Relaxed crystal structures

Cr3Co2SiC (Fd-3m), relaxed in PBEsol:
{"group": "Fd-3m", "origin": 2, "cell": {"a": 10.402}, "sites": [["Cr", "48f", 0.3144, 0.125, 0.125], ["Co", "32e", 0.2897, 0.2897, 0.2897], ["Si", "16d", 0.5, 0.5, 0.5], ["C", "16c", 0, 0, 0]]}

Cr3Co2SiC (Fd-3m), relaxed in r2SCAN:
{"group": "Fd-3m", "origin": 2, "cell": {"a": 10.515}, "sites": [["Cr", "48f", 0.3206, 0.125, 0.125], ["Co", "32e", 0.2903, 0.2903, 0.2903], ["Si", "16d", 0.5, 0.5, 0.5], ["C", "16c", 0, 0, 0]]}

Cr3CoNiSiC (F-43m), relaxed in r2SCAN:
{"group": "F-43m", "cell": {"a": 10.647}, "sites": [["Cr", "24f", 0.1952, 0, 0], ["Cr", "24g", 0.5511, 0.25, 0.25], ["Co", "16e", 0.1681, 0.1681, 0.1681], ["Ni", "16e", 0.5834, 0.5834, 0.5834], ["Si", "16e", 0.3755, 0.3755, 0.3755], ["C", "16e", 0.8729, 0.8729, 0.8729]]}

Cr3CoNiGeC (F-43m), relaxed in r2SCAN:
{"group": "F-43m", "cell": {"a": 10.822}, "sites": [["Cr", "24f", 0.1928, 0, 0], ["Cr", "24g", 0.5555, 0.25, 0.25], ["Co", "16e", 0.1683, 0.1683, 0.1683], ["Ni", "16e", 0.5862, 0.5862, 0.5862], ["Ge", "16e", 0.3783, 0.3783, 0.3783], ["C", "16e", 0.874, 0.874, 0.874]]}

Cr3FeNiSiC (F-43m), relaxed in r2SCAN:
{"group": "F-43m", "cell": {"a": 10.683}, "sites": [["Cr", "24f", 0.1934, 0, 0], ["Cr", "24g", 0.5547, 0.25, 0.25], ["Fe", "16e", 0.1696, 0.1696, 0.1696], ["Ni", "16e", 0.5855, 0.5855, 0.5855], ["Si", "16e", 0.38, 0.38, 0.38], ["C", "16e", 0.8749, 0.8749, 0.8749]]}

Cr3Ni2C (P4132), relaxed in r2SCAN:
{"group": "P4_132", "cell": {"a": 6.368}, "sites": [["Cr", "12d", 0.125, 0.2033, 0.4533], ["Ni", "8c", 0.0676, 0.0676, 0.0676], ["C", "4a", 0.375, 0.375, 0.375]]}

Cr6Co3NiSi2C2 (R-3m), relaxed in r2SCAN:
{"group": "R-3m", "cell": {"a": 7.466, "c": 18.365}, "sites": [["Cr", "18h", 0.1311, 0.8689, 0.1909], ["Cr", "18h", 0.8709, 0.1291, 0.061], ["Co", "18h", 0.8881, 0.1119, 0.4014], ["Ni", "6c", 0, 0, 0.2891], ["Si", "3b", 0, 0, 0.5], ["Si", "9e", 0.5, 0, 0], ["C", "3a", 0, 0, 0], ["C", "9d", 0.5, 0, 0.5]]}

Cr6Co3NiSi2C2 (Ima2), relaxed in r2SCAN:
{"group": "Ima2", "cell": {"a": 7.472, "b": 10.575, "c": 7.472}, "sites": [["Cr", "4b", 0.25, 0.0716, 0], ["Cr", "4b", 0.25, 0.6823, 0.0036], ["Cr", "8c", 0.0542, 0.6258, 0.6964], ["Cr", "8c", 0.0551, 0.6237, 0.3071], ["Co", "4b", 0.25, 0.0391, 0.6702], ["Co", "8c", 0.0821, 0.2075, 0.5017], ["Ni", "4b", 0.25, 0.0394, 0.3333], ["Si", "4a", 0, 0, 0.5048], ["Si", "4b", 0.25, 0.249, 0.752], ["C", "4a", 0, 0, 0.0026], ["C", "4b", 0.25, 0.7499, 0.2531]]}

Cr6Co3NiSi2C2 (Pmm2), relaxed in r2SCAN:
{"group": "Pmm2", "cell": {"a": 3.994, "b": 3.94, "c": 9.931}, "sites": [["Cr", "1c", 0.5, 0, 0.8986], ["Cr", "1b", 0, 0.5, 0.902], ["C", "1a", 0, 0, 0.9229], ["Cr", "1a", 0, 0, 0.1237], ["Cr", "1d", 0.5, 0.5, 0.1059], ["C", "1c", 0.5, 0, 0.1039], ["Cr", "1c", 0.5, 0, 0.2971], ["Si", "1b", 0, 0.5, 0.3031], ["Co", "1a", 0, 0, 0.4322], ["Co", "1d", 0.5, 0.5, 0.4329], ["Co", "1c", 0.5, 0, 0.5817], ["Ni", "1b", 0, 0.5, 0.5826], ["Cr", "1a", 0, 0, 0.7239], ["Si", "1d", 0.5, 0.5, 0.7179]]}
